Relaxed structures from a DFT study of these cases:
- the reaction [C5H7O2]* + Ru(tmm)(CO)3 → [C5H7O2]Ru(tmm)(CO)2* + CO (Ru(tmm)(CO)3 = tricarbonyl(trimethylenemethane)ruthenium) at a full inhibitor layer of acetylacetone (enol) (bound by Hacac + NH2* → C5H7O2* + NH3; 3.4 per nm²), less one molecule per cell, on amorphous Si3N4 with 4.3 NH2 and 4.3 NH per nm²
- the reaction Ru(tmm)(CO)3 → Ru(tmm)(CO)2* + CO (Ru(tmm)(CO)3 = tricarbonyl(trimethylenemethane)ruthenium) at a full inhibitor layer of acetylacetone (enol) (bound by Hacac + NH2* → C5H7O2* + NH3; 3.4 per nm²), less one molecule per cell, on amorphous Si3N4 with 4.3 NH2 and 4.3 NH per nm²
- tricarbonyl(trimethylenemethane)ruthenium adsorbed on a full inhibitor layer of acetylacetone (enol) (bound by Hacac + NH2* → C5H7O2* + NH3; 3.4 per nm²), less one molecule per cell, on amorphous Si3N4 with 4.3 NH2 and 4.3 NH per nm²
- the reaction N-H* + Ru(tmm)(CO)3 → N-Ru(CO)3(tmm·H)* (Ru(tmm)(CO)3 = tricarbonyl(trimethylenemethane)ruthenium) at a full inhibitor layer of acetylacetone (enol) (bound by Hacac + NH2* → C5H7O2* + NH3; 3.4 per nm²), less one molecule per cell, on amorphous Si3N4 with 4.3 NH2 and 4.3 NH per nm²
- the reaction [C5H7O2]* + Ru(tmm)(CO)3 → [C5H7O2]Ru(tmm)(CO)2* + CO (Ru(tmm)(CO)3 = tricarbonyl(trimethylenemethane)ruthenium) at a full inhibitor layer of acetylacetone (enol) (bound by Hacac + NH2* → C5H7O2* + NH3; 3.4 per nm²) on amorphous Si3N4 with 4.3 NH2 and 4.3 NH per nm²
- tricarbonyl(trimethylenemethane)ruthenium adsorbed on a full inhibitor layer of acetylacetone (enol) (bound by Hacac + NH2* → C5H7O2* + NH3; 3.4 per nm²) on amorphous Si3N4 with 4.3 NH2 and 4.3 NH per nm²
- the reaction N-H* + Ru(tmm)(CO)3 → N-Ru(CO)3(tmm·H)* (Ru(tmm)(CO)3 = tricarbonyl(trimethylenemethane)ruthenium) at a full inhibitor layer of acetylacetone (enol) (bound by Hacac + NH2* → C5H7O2* + NH3; 3.4 per nm²) on amorphous Si3N4 with 4.3 NH2 and 4.3 NH per nm²
- the reaction Ru(tmm)(CO)3 → Ru(tmm)(CO)2* + CO (Ru(tmm)(CO)3 = tricarbonyl(trimethylenemethane)ruthenium) at a full inhibitor layer of acetylacetone (enol) (bound by Hacac + NH2* → C5H7O2* + NH3; 3.4 per nm²) on amorphous Si3N4 with 4.3 NH2 and 4.3 NH per nm²

They can include metastable forms and reference structures, such as a clean host or a free molecule. Learned potentials proposed many of the starting structures, and made any amorphous part.

A slab (C27H54N42O11RuSi31), relaxed in r2SCAN+rVV10 with the first 39 atoms held:
166
Lattice="10.7284 0 0 0.5929 10.8538 0 0 0 30" pbc="T T F"
H 2.188 4.547 6
H 5.754 2.33 6.18
H 10.494 4.261 6.169
H 3.997 7.335 6.398
H 6.981 8.052 6.418
H 3.483 2.948 6.589
H 6.258 10.457 6.727
H 5.228 4.859 6.786
Si 1.007 4.577 6.898
H 1.956 8.568 7.009
H 10.335 1.802 7.178
N 3.734 6.919 7.282
Si 5.192 1.868 7.478
N 3.711 2.662 7.536
N 8.811 6.255 7.483
H 2.967 10.382 7.474
N 5.474 0.144 7.553
H 8.732 0.884 7.606
H 11.187 8.916 7.608
N 0.959 6.191 7.706
Si 7.428 7.49 7.714
N 8.138 0.096 7.828
Si 4.791 5.75 7.882
Si 2.231 7.385 7.867
N 10.335 8.554 8.019
N 1.193 3.546 8.275
Si 10.277 6.88 8.401
N 3.258 10.443 8.433
Si 10.619 2.415 8.501
N 6.178 6.616 8.522
Si 6.697 0.455 8.707
N 6.376 2.136 8.839
Si 2.889 3.427 8.774
Si 9.291 9.658 8.783
Si 8.696 4.95 8.914
N 7.897 8.588 8.904
N 9.094 3.269 8.985
N 3.942 4.813 9.137
N 2.371 7.853 9.543
Si 2.264 0.798 9.612
N 0.543 1.133 9.553
Si 3.49 9.263 9.635
Si 7.494 3.026 9.837
N 9.793 5.968 9.785
N 7.276 4.739 9.898
N 3.068 2.274 10.006
N 4.989 8.638 10.015
Si 6.648 8.92 10.045
Si 6.43 6.201 10.216
N 7.117 10.532 10.348
N 9.661 10.509 10.317
Si 3.934 5.099 10.825
N 3.43 10.571 10.802
Si 10.542 0.256 10.896
Si 1.97 7.075 11.108
N 7.055 7.585 11.092
N 5.018 6.292 11.244
N 2.318 5.344 11.328
N 7.773 2.431 11.446
Si 10.028 5.756 11.447
Si 8.442 10.343 11.517
Si 3.667 2.454 11.619
N 4.659 3.794 11.6
Si 4.711 7.954 11.632
N 0.979 9.686 11.645
N 11.11 7.057 11.734
N 10.52 4.109 11.764
N 3.044 7.991 12.137
N 4.754 1.271 12.199
N 10.506 1.366 12.251
Si 9.432 2.769 12.27
Si 1.415 4.229 12.338
Si 4.397 10.702 12.25
Si 10.655 8.564 12.435
N 8.972 8.863 12.378
Si 6.452 1.723 12.527
H 5.092 4.063 12.472
N 8.738 6.036 12.54
Si 7.933 7.515 12.528
N 2.229 2.71 12.599
N 5.306 9.288 12.585
N 7.419 0.391 12.917
Si 2.164 9.342 12.875
Si 1.286 1.369 13.199
H 8.536 5.276 13.187
N 2.958 10.83 13.308
H 5.333 9.085 13.586
O 6.221 2.847 13.736
H 7.749 10.659 13.7
N 9.031 3.277 13.835
H 3.621 5.967 13.804
O 1.153 4.843 13.894
O 6.983 7.584 13.906
N 0.888 8.751 13.888
H 3.75 4.238 14.207
H 8.49 2.672 14.432
H 9.745 3.733 14.403
H 6.171 5.224 14.435
C 3.427 5.217 14.575
H 1.027 8.024 14.579
O 0.752 1.609 14.756
H 10.325 10.613 14.819
C 1.979 5.147 14.893
O 4.357 8.11 14.914
C 6.324 3.175 15.022
H 9.286 8.447 15.044
O 5.651 0.26 15.091
C 6.58 4.624 15.247
H 9.189 6.695 15.195
C 7.306 7.698 15.203
H 3.379 1.383 15.265
H 7.66 4.793 15.283
H 9.056 1.239 15.455
H 4.003 5.472 15.457
C 8.752 7.634 15.543
C 9.24 0.192 15.69
C 1.36 1.306 15.914
H 8.894 10.535 15.89
H 2.778 2.877 15.997
C 4.925 8.006 16.003
C 5.948 0.911 16.096
C 2.757 1.786 16.067
C 6.242 2.326 16.081
O 9.993 4.687 16.065
H 6.167 4.957 16.197
C 1.534 5.371 16.161
C 6.356 7.841 16.166
H 8.911 7.726 16.617
C 10.926 5.189 16.693
C 10.112 0.107 16.895
C 0.714 0.643 16.909
H 2.291 5.681 16.871
H 3.173 1.484 17.026
H 6.392 2.795 17.046
H 3.055 8.101 17.037
H 6.727 7.85 17.183
C 4.117 8.071 17.273
H 6.21 10.108 17.407
C 6.011 0.264 17.456
H 7.052 0.216 17.798
H 1.253 0.504 17.838
H 4.37 8.971 17.839
H 4.341 7.232 17.937
O 10.219 10.402 17.905
C 10.729 5.643 18.118
H 5.464 0.851 18.198
H 11.014 6.693 18.23
H 9.693 5.509 18.421
H 0.648 5.074 18.791
H 10.416 2.258 19.303
H 8.153 1.407 19.791
O 6.466 8.339 19.777
C 1.882 9.688 19.905
O 2.981 9.338 20.008
Ru 10.86 10.344 19.979
C 10.79 1.672 20.138
H 1.079 1.877 20.45
C 10.05 8.687 20.356
C 6.499 9.232 20.464
C 8.566 0.838 20.617
O 9.565 7.692 20.679
C 9.861 1.181 21.102
H 7.853 0.386 21.294
C 10.418 0.216 22.017
H 0.704 0.365 22.368
H 10.345 10.585 22.721

A slab (C26H54N42O10RuSi31), relaxed in r2SCAN+rVV10 with the first 39 atoms held:
164
Lattice="10.7284 0 0 0.5929 10.8538 0 0 0 30" pbc="T T F"
H 2.188 4.547 6
H 5.754 2.33 6.18
H 10.494 4.261 6.169
H 3.997 7.335 6.398
H 6.981 8.052 6.418
H 3.483 2.948 6.589
H 6.258 10.457 6.727
H 5.228 4.859 6.786
Si 1.007 4.577 6.898
H 1.956 8.568 7.009
H 10.335 1.802 7.178
N 3.734 6.919 7.282
Si 5.192 1.868 7.478
N 3.711 2.662 7.536
N 8.811 6.255 7.483
H 2.967 10.382 7.474
N 5.474 0.144 7.553
H 8.732 0.884 7.606
H 11.187 8.916 7.608
N 0.959 6.191 7.706
Si 7.428 7.49 7.714
N 8.138 0.096 7.828
Si 4.791 5.75 7.882
Si 2.231 7.385 7.867
N 10.335 8.554 8.019
N 1.193 3.546 8.275
Si 10.277 6.88 8.401
N 3.258 10.443 8.433
Si 10.619 2.415 8.501
N 6.178 6.616 8.522
Si 6.697 0.455 8.707
N 6.376 2.136 8.839
Si 2.889 3.427 8.774
Si 9.291 9.658 8.783
Si 8.696 4.95 8.914
N 7.897 8.588 8.904
N 9.094 3.269 8.985
N 3.942 4.813 9.137
N 2.371 7.853 9.543
Si 2.265 0.798 9.612
N 0.544 1.133 9.551
Si 3.49 9.263 9.635
Si 7.495 3.025 9.836
N 9.793 5.968 9.784
N 7.276 4.739 9.898
N 3.067 2.274 10.007
N 4.989 8.639 10.016
Si 6.648 8.921 10.045
Si 6.429 6.201 10.216
N 7.117 10.532 10.348
N 9.661 10.512 10.315
Si 3.933 5.098 10.825
N 3.431 10.57 10.803
Si 10.543 0.256 10.893
Si 1.97 7.075 11.108
N 7.052 7.587 11.095
N 5.017 6.291 11.244
N 2.317 5.343 11.328
N 7.773 2.428 11.444
Si 10.028 5.755 11.446
Si 8.443 10.346 11.516
Si 3.666 2.453 11.62
N 4.658 3.793 11.599
Si 4.712 7.955 11.632
N 0.98 9.685 11.638
N 11.11 7.056 11.735
N 10.518 4.107 11.763
N 3.045 7.99 12.14
N 4.753 1.269 12.199
N 10.506 1.364 12.248
Si 9.431 2.767 12.269
Si 1.414 4.229 12.339
Si 4.397 10.7 12.253
Si 10.657 8.565 12.431
N 8.975 8.864 12.373
Si 6.452 1.722 12.525
H 5.097 4.061 12.468
N 8.736 6.035 12.535
Si 7.936 7.517 12.526
N 2.228 2.711 12.602
N 5.301 9.284 12.594
N 7.418 0.391 12.918
Si 2.163 9.346 12.869
Si 1.283 1.371 13.198
H 8.532 5.276 13.183
N 2.956 10.832 13.307
H 5.324 9.079 13.597
O 6.22 2.855 13.725
H 7.748 10.658 13.702
N 9.027 3.269 13.835
H 3.582 6.048 13.797
O 1.147 4.845 13.893
O 7.004 7.596 13.918
N 0.889 8.755 13.883
H 3.755 4.319 14.178
H 8.496 2.654 14.431
H 9.739 3.728 14.403
H 6.159 5.241 14.407
C 3.411 5.285 14.561
H 1.027 8.031 14.578
O 0.738 1.608 14.752
C 1.969 5.173 14.888
H 10.329 10.603 14.862
C 6.311 3.194 15.009
O 4.413 8.161 14.992
H 9.34 8.431 15.031
O 5.659 0.272 15.103
H 9.24 6.675 15.13
C 6.566 4.645 15.224
C 7.361 7.69 15.207
H 3.371 1.407 15.252
H 7.647 4.811 15.261
H 3.988 5.543 15.442
H 9.024 1.21 15.507
C 8.814 7.605 15.514
C 9.245 0.17 15.741
C 1.355 1.342 15.913
H 2.77 2.919 15.945
C 2.751 1.831 16.046
H 8.918 10.486 15.96
C 5.962 0.934 16.097
C 6.227 2.354 16.073
O 9.994 4.66 16.061
C 5.004 8.025 16.065
H 6.151 4.983 16.17
C 1.524 5.379 16.159
C 6.436 7.84 16.192
H 8.995 7.663 16.586
C 10.929 5.143 16.701
C 10.137 0.121 16.934
C 0.721 0.698 16.929
H 2.277 5.702 16.867
H 3.174 1.558 17.011
H 6.376 2.829 17.036
H 6.831 7.828 17.201
H 3.179 8.261 17.163
C 4.229 8.047 17.358
H 6.483 10.088 17.397
C 6.062 0.303 17.463
H 7.051 0.488 17.892
H 1.277 0.581 17.85
H 4.322 7.086 17.874
H 4.627 8.796 18.046
O 10.278 10.409 17.956
H 5.335 0.755 18.144
C 10.75 5.508 18.152
H 11.056 6.543 18.33
H 9.714 5.366 18.45
H 0.657 4.876 18.778
H 9.346 8.04 19.629
C 1.992 9.898 19.931
H 8.076 10.122 19.932
O 3.11 9.61 20.006
Ru 10.915 10.387 20.024
C 10.681 1.37 20.186
O 0.179 2.49 20.35
C 10.021 8.359 20.417
C 8.766 10.408 20.718
H 10.712 7.612 20.79
H 7.897 0.413 21.316
C 9.601 9.406 21.29
C 10.649 9.926 22.132
H 0.65 9.234 22.535
H 10.43 10.784 22.756

A slab (C22H49N43O9RuSi31), relaxed in r2SCAN+rVV10 with the first 39 atoms held:
155
Lattice="10.7284 0 0 0.5929 10.8538 0 0 0 30" pbc="T T F"
H 2.188 4.547 6
H 5.754 2.33 6.18
H 10.494 4.261 6.169
H 3.997 7.335 6.398
H 6.981 8.052 6.417
H 3.483 2.948 6.589
H 6.258 10.457 6.727
H 5.228 4.859 6.786
Si 1.007 4.577 6.898
H 1.956 8.568 7.009
H 10.335 1.802 7.178
N 3.734 6.919 7.282
Si 5.192 1.868 7.478
N 3.711 2.662 7.536
N 8.811 6.255 7.483
H 2.967 10.382 7.474
N 5.474 0.144 7.553
H 8.732 0.884 7.606
H 11.187 8.916 7.608
N 0.959 6.191 7.706
Si 7.428 7.49 7.714
N 8.138 0.096 7.828
Si 4.791 5.75 7.882
Si 2.231 7.385 7.867
N 10.335 8.554 8.019
N 1.193 3.546 8.275
Si 10.277 6.88 8.401
N 3.258 10.443 8.433
Si 10.619 2.415 8.501
N 6.178 6.616 8.522
Si 6.697 0.455 8.707
N 6.376 2.136 8.839
Si 2.889 3.427 8.774
Si 9.291 9.658 8.783
Si 8.696 4.95 8.914
N 7.897 8.588 8.904
N 9.094 3.269 8.985
N 3.942 4.813 9.137
N 2.371 7.853 9.543
Si 2.256 0.796 9.61
N 0.535 1.131 9.554
Si 3.486 9.263 9.633
Si 7.501 3.026 9.839
N 9.794 5.965 9.79
N 7.275 4.738 9.896
N 3.061 2.266 10.002
N 4.987 8.641 10.012
Si 6.646 8.918 10.04
Si 6.427 6.199 10.216
N 7.107 10.531 10.346
N 9.652 10.508 10.321
Si 3.932 5.097 10.824
N 3.421 10.567 10.8
Si 10.532 0.258 10.899
Si 1.963 7.077 11.108
N 7.052 7.586 11.092
N 5.013 6.294 11.238
N 2.312 5.347 11.317
N 7.804 2.446 11.451
Si 10.023 5.761 11.457
Si 8.428 10.34 11.518
Si 3.664 2.448 11.616
N 4.647 3.786 11.576
Si 4.703 7.954 11.622
N 0.971 9.688 11.643
N 11.104 7.062 11.74
N 10.52 4.125 11.814
N 3.038 7.993 12.14
N 4.745 1.267 12.232
Si 4.389 10.698 12.243
N 10.504 1.366 12.257
Si 9.442 2.773 12.292
H 5.163 3.985 12.431
Si 1.433 4.241 12.353
Si 10.647 8.57 12.44
N 8.961 8.864 12.387
Si 6.462 1.769 12.534
N 8.722 6.038 12.543
Si 7.917 7.518 12.535
N 2.226 2.71 12.598
N 5.29 9.278 12.598
N 7.395 0.391 12.907
Si 2.155 9.349 12.874
Si 1.284 1.373 13.202
H 8.554 5.327 13.248
N 2.956 10.831 13.307
H 5.234 9.035 13.593
H 3.721 6.087 13.702
H 7.803 10.665 13.715
N 6.214 2.92 13.77
N 9.048 3.209 13.905
O 1.252 4.88 13.905
O 6.973 7.581 13.926
N 0.878 8.767 13.891
H 7.011 3.445 14.104
H 3.862 4.363 14.076
H 9.756 3.718 14.435
H 8.719 2.449 14.487
H 5.516 2.744 14.477
C 3.554 5.333 14.474
H 1.015 8.057 14.599
O 0.76 1.609 14.762
C 2.116 5.268 14.842
H 10.125 10.847 14.817
O 4.352 8.28 15.012
H 9.37 8.394 14.951
H 3.416 1.599 15.204
C 7.333 7.829 15.193
H 4.173 5.582 15.333
H 9.115 6.673 15.26
C 8.774 7.678 15.522
C 9.261 0.159 15.861
C 1.431 1.254 15.879
O 7.087 5.002 15.89
H 9.104 1.232 15.99
C 2.773 1.877 16.045
H 2.673 2.966 16.053
C 1.697 5.595 16.095
C 4.999 8.336 16.062
H 8.942 10.471 16.106
O 10.202 4.757 16.151
C 6.432 8.171 16.157
O 5.862 0.596 16.295
H 8.968 7.861 16.576
C 6.885 4.233 16.711
C 0.379 5.417 16.666
C 0.913 0.404 16.792
H 2.455 6.002 16.753
C 10.958 10.554 16.775
C 6.106 1.492 16.969
H 3.241 1.552 16.971
H 6.858 8.304 17.145
H 3.212 8.711 17.186
C 4.278 8.579 17.367
H 1.539 0.162 17.643
O 10.77 9.622 17.556
H 11.075 7.166 17.921
H 4.682 9.469 17.857
C 10.901 6.088 18.004
Ru 6.518 2.972 18.103
H 4.44 7.743 18.054
H 9.36 3.144 18.154
H 8.881 1.38 18.398
C 4.733 3.559 18.446
H 9.887 5.911 18.355
C 8.655 2.426 18.559
O 3.683 3.94 18.702
H 0.889 5.701 18.734
H 8.148 4.906 19.418
C 7.855 2.775 19.688
C 7.459 4.146 19.763
H 7.028 0.779 19.866
C 6.826 1.833 20.012
H 6.762 4.446 20.536
H 6.118 2.082 20.792

A slab (C22H49N43O9RuSi31), relaxed in r2SCAN+rVV10 with the first 39 atoms held:
155
Lattice="10.7284 0 0 0.5929 10.8538 0 0 0 30" pbc="T T F"
H 2.188 4.547 6
H 5.754 2.33 6.18
H 10.494 4.261 6.169
H 3.997 7.335 6.398
H 6.981 8.052 6.417
H 3.483 2.948 6.589
H 6.258 10.457 6.727
H 5.228 4.859 6.786
Si 1.007 4.577 6.898
H 1.956 8.568 7.009
H 10.335 1.802 7.178
N 3.734 6.919 7.282
Si 5.192 1.868 7.478
N 3.711 2.662 7.536
N 8.811 6.255 7.483
H 2.967 10.382 7.474
N 5.474 0.144 7.553
H 8.732 0.884 7.606
H 11.187 8.916 7.608
N 0.959 6.191 7.706
Si 7.428 7.49 7.714
N 8.138 0.096 7.828
Si 4.791 5.75 7.882
Si 2.231 7.385 7.867
N 10.335 8.554 8.019
N 1.193 3.546 8.275
Si 10.277 6.88 8.401
N 3.258 10.443 8.433
Si 10.619 2.415 8.501
N 6.178 6.616 8.522
Si 6.697 0.455 8.707
N 6.376 2.136 8.839
Si 2.889 3.427 8.774
Si 9.291 9.658 8.783
Si 8.696 4.95 8.914
N 7.897 8.588 8.904
N 9.094 3.269 8.985
N 3.942 4.813 9.137
N 2.371 7.853 9.543
Si 2.255 0.796 9.611
N 0.533 1.129 9.554
Si 3.486 9.263 9.632
Si 7.501 3.027 9.84
N 9.795 5.963 9.79
N 7.275 4.739 9.894
N 3.061 2.266 10.002
N 4.987 8.641 10.011
Si 6.646 8.918 10.04
Si 6.427 6.199 10.214
N 7.106 10.531 10.348
N 9.649 10.502 10.325
Si 3.931 5.098 10.824
N 3.422 10.567 10.8
Si 10.53 0.256 10.899
Si 1.961 7.077 11.108
N 7.055 7.585 11.088
N 5.014 6.295 11.237
N 2.311 5.348 11.312
N 7.804 2.453 11.455
Si 10.025 5.761 11.457
Si 8.424 10.339 11.523
Si 3.663 2.449 11.618
N 4.645 3.787 11.577
Si 4.7 7.954 11.621
N 0.968 9.688 11.65
N 11.101 7.065 11.739
N 10.521 4.128 11.823
N 3.037 7.993 12.139
N 4.745 1.27 12.236
Si 4.389 10.699 12.243
N 10.501 1.367 12.254
Si 9.443 2.773 12.294
H 5.158 3.986 12.434
Si 1.437 4.242 12.355
Si 10.644 8.569 12.447
N 8.954 8.864 12.402
Si 6.461 1.778 12.54
N 8.721 6.036 12.541
Si 7.912 7.514 12.535
N 2.223 2.707 12.598
N 5.292 9.279 12.595
N 7.394 0.397 12.909
Si 2.154 9.345 12.879
Si 1.28 1.368 13.201
H 8.559 5.325 13.245
N 2.956 10.829 13.305
H 5.233 9.038 13.591
H 3.772 6.051 13.69
H 7.809 10.675 13.722
N 6.216 2.937 13.776
N 9.056 3.19 13.921
O 1.283 4.892 13.899
O 6.946 7.552 13.915
N 0.879 8.761 13.895
H 7.042 3.413 14.122
H 3.891 4.328 14.073
H 9.776 3.702 14.435
H 8.785 2.397 14.492
H 5.553 2.724 14.506
C 3.595 5.303 14.465
H 1.016 8.056 14.608
O 0.745 1.586 14.76
C 2.158 5.256 14.837
H 10.108 10.819 14.797
H 9.355 8.163 14.966
O 4.317 8.292 14.997
H 3.402 1.574 15.194
C 7.284 7.722 15.2
H 4.218 5.542 15.325
H 9.002 6.474 15.338
C 8.71 7.505 15.554
C 9.255 0.048 15.853
C 1.423 1.21 15.869
C 2.76 1.839 16.04
H 9.045 1.101 16.055
H 2.655 2.927 16.061
O 10.247 4.758 16.093
C 1.747 5.561 16.096
C 4.945 8.263 16.057
H 8.965 10.304 16.073
O 5.961 0.711 16.209
H 7.618 4.195 16.242
C 6.372 8.039 16.165
H 8.902 7.711 16.605
C 0.424 5.38 16.654
C 10.989 10.432 16.715
C 0.918 0.329 16.759
H 2.51 5.936 16.767
H 3.234 1.503 16.96
C 6.094 1.506 17.026
H 6.498 5.37 17.107
C 7.139 4.498 17.165
H 6.784 8.114 17.164
H 3.152 8.618 17.181
C 4.214 8.464 17.364
O 10.86 9.437 17.425
H 9.044 2.675 17.516
H 1.555 0.069 17.596
H 4.628 9.326 17.895
C 10.945 5.996 18.014
H 11.09 7.079 17.955
H 4.358 7.599 18.02
Ru 6.298 2.818 18.4
C 8.544 2.996 18.42
C 7.829 4.23 18.388
H 9.945 5.779 18.382
C 4.507 3.477 18.475
O 3.469 3.953 18.575
H 0.96 5.61 18.717
H 8.991 2.674 19.353
C 7.105 4.545 19.579
H 6.456 5.412 19.581
C 6.157 1.58 19.854
H 7.525 4.263 20.536
O 6.099 0.85 20.731

A slab (C15H43N43O6Si31), relaxed in r2SCAN+rVV10 with the first 39 atoms held:
138
Lattice="10.7284 0 0 0.5929 10.8538 0 0 0 27.5" pbc="T T F"
H 2.188 4.547 6
H 5.754 2.33 6.18
H 10.494 4.261 6.169
H 3.997 7.335 6.398
H 6.981 8.052 6.417
H 3.483 2.948 6.589
H 6.258 10.457 6.727
H 5.228 4.859 6.786
Si 1.007 4.577 6.898
H 1.956 8.568 7.009
H 10.335 1.802 7.178
N 3.734 6.919 7.282
Si 5.192 1.868 7.478
N 3.711 2.662 7.536
N 8.811 6.255 7.483
H 2.967 10.382 7.474
N 5.474 0.144 7.553
H 8.732 0.884 7.605
H 11.187 8.916 7.608
N 0.959 6.191 7.706
Si 7.428 7.49 7.714
N 8.138 0.096 7.828
Si 4.791 5.75 7.882
Si 2.231 7.385 7.867
N 10.335 8.554 8.019
N 1.193 3.546 8.275
Si 10.277 6.88 8.401
N 3.258 10.443 8.433
Si 10.619 2.415 8.501
N 6.178 6.616 8.522
Si 6.697 0.455 8.707
N 6.376 2.136 8.839
Si 2.889 3.427 8.774
Si 9.291 9.658 8.783
Si 8.696 4.95 8.914
N 7.897 8.588 8.904
N 9.094 3.269 8.985
N 3.942 4.813 9.137
N 2.371 7.853 9.543
Si 2.257 0.797 9.61
N 0.536 1.132 9.556
Si 3.485 9.263 9.632
Si 7.501 3.026 9.841
N 9.794 5.966 9.79
N 7.275 4.738 9.894
N 3.065 2.266 10.002
N 4.986 8.641 10.011
Si 6.645 8.918 10.039
Si 6.426 6.198 10.215
N 7.106 10.53 10.346
N 9.652 10.51 10.321
Si 3.932 5.097 10.825
N 3.422 10.567 10.799
Si 10.534 0.257 10.901
Si 1.961 7.077 11.109
N 7.053 7.585 11.087
N 5.013 6.294 11.238
N 2.312 5.347 11.315
N 7.802 2.45 11.454
Si 10.022 5.76 11.456
Si 8.427 10.34 11.516
Si 3.666 2.449 11.617
N 4.651 3.787 11.58
Si 4.7 7.954 11.621
N 0.972 9.683 11.639
N 11.102 7.062 11.743
N 10.517 4.123 11.811
N 3.036 7.993 12.141
N 4.747 1.268 12.235
Si 4.39 10.698 12.241
N 10.507 1.363 12.263
Si 9.444 2.77 12.296
H 5.155 3.993 12.44
Si 1.431 4.24 12.351
Si 10.645 8.572 12.442
N 8.957 8.864 12.388
Si 6.464 1.775 12.544
N 8.717 6.034 12.539
Si 7.914 7.516 12.531
N 2.228 2.711 12.593
N 5.29 9.277 12.598
N 7.4 0.393 12.906
Si 2.153 9.349 12.876
Si 1.288 1.374 13.206
H 8.566 5.332 13.256
N 2.959 10.83 13.302
H 5.219 9.031 13.593
H 7.82 10.664 13.714
N 6.214 2.907 13.803
H 3.705 6.083 13.758
N 9.053 3.183 13.913
O 1.242 4.882 13.896
O 6.956 7.566 13.914
N 0.872 8.78 13.892
H 3.847 4.349 14.087
H 7.026 3.391 14.169
H 9.737 3.73 14.438
H 8.771 2.406 14.496
H 5.517 2.704 14.504
C 3.533 5.308 14.508
H 0.995 8.098 14.629
O 0.809 1.621 14.779
H 9.477 0.097 14.912
C 2.091 5.235 14.859
O 4.321 8.269 14.995
H 9.304 8.447 14.985
H 3.479 1.632 15.115
H 9.14 6.705 15.219
C 7.299 7.773 15.192
H 4.144 5.53 15.38
C 8.744 7.677 15.523
C 1.528 1.218 15.857
C 9.327 0.202 15.99
C 2.871 1.85 15.999
O 10.116 4.808 16.029
H 2.753 2.935 16.066
C 1.65 5.518 16.115
C 4.942 8.202 16.058
H 9.247 1.269 16.208
C 6.378 8.043 16.163
H 9.01 10.537 16.292
C 0.305 5.363 16.634
H 8.929 7.821 16.584
C 1.051 0.317 16.739
C 11.092 10.467 16.732
H 2.399 5.88 16.808
H 3.387 1.488 16.886
H 6.789 8.124 17.162
H 3.132 8.452 17.184
C 4.193 8.29 17.366
O 10.966 9.434 17.383
H 1.715 0.02 17.542
H 4.338 7.371 17.943
C 10.807 5.931 18.013
H 10.964 7.014 17.996
H 4.593 9.102 17.979
H 9.795 5.708 18.345
H 0.799 5.515 18.722
